Relaxed point defects in LaPt2Al3 (P6/mmm)

Each is one defect in a periodic cell, named by the atoms that it adds and removes. Nearby atoms may have rearranged, and its site needn't be the most stable one. Unless it was free, the lattice is the bulk crystal's, which may come from another functional.

One Al vacancy (Al26La9Pt18), relaxed in r2SCAN:
53
Lattice="-8.3155 -4.8009 0 8.3155 -4.8009 0 0 0 12.5654" pbc="T T T"
Pt 2.772 -7.968 0.008
Pt 0.018 -6.406 0.009
Pt 5.526 -6.406 0.009
Pt 0.018 -3.195 0.009
Pt 5.526 -3.195 0.009
Pt 2.772 -1.634 0.008
Al -1.386 -7.201 2.094
Al 1.421 -7.201 2.094
Al 4.123 -7.201 2.094
Al -0.029 -4.801 2.094
Al 5.572 -4.801 2.094
Al -1.386 -2.4 2.094
Al 1.421 -2.401 2.094
Al 4.123 -2.401 2.094
Pt 2.772 -7.968 4.18
Pt 0.018 -6.406 4.179
Pt 5.526 -6.406 4.179
La -8.286 -4.801 4.193
La -2.801 -4.801 4.193
La 2.772 -4.801 4.222
Pt 0.018 -3.195 4.179
Pt 5.526 -3.195 4.179
Pt 2.772 -1.634 4.18
Al -5.544 -4.801 6.25
Al -4.15 -7.197 6.29
Al -1.386 -7.201 6.271
Al 1.378 -7.206 6.29
Al -0.007 -4.801 6.269
Al 5.55 -4.801 6.269
Al -4.15 -2.405 6.29
Al -1.386 -2.4 6.271
Al 1.378 -2.396 6.29
Pt -5.544 -6.383 8.377
Pt -0.006 -6.391 8.377
Pt 5.549 -6.391 8.377
La -2.764 -4.801 8.377
La 2.772 -4.801 8.377
La 8.308 -4.801 8.377
Pt -5.544 -3.219 8.377
Pt -0.006 -3.211 8.377
Pt 5.549 -3.211 8.377
Al -4.15 -7.197 10.464
Al -1.386 -7.201 10.483
Al 1.378 -7.206 10.464
Al -5.544 -4.801 10.504
Al -0.007 -4.801 10.485
Al 5.55 -4.801 10.485
Al -4.15 -2.405 10.464
Al -1.386 -2.4 10.483
Al 1.378 -2.396 10.464
La 2.772 -4.801 12.531
La -8.286 -4.801 12.56
La -2.801 -4.801 12.56
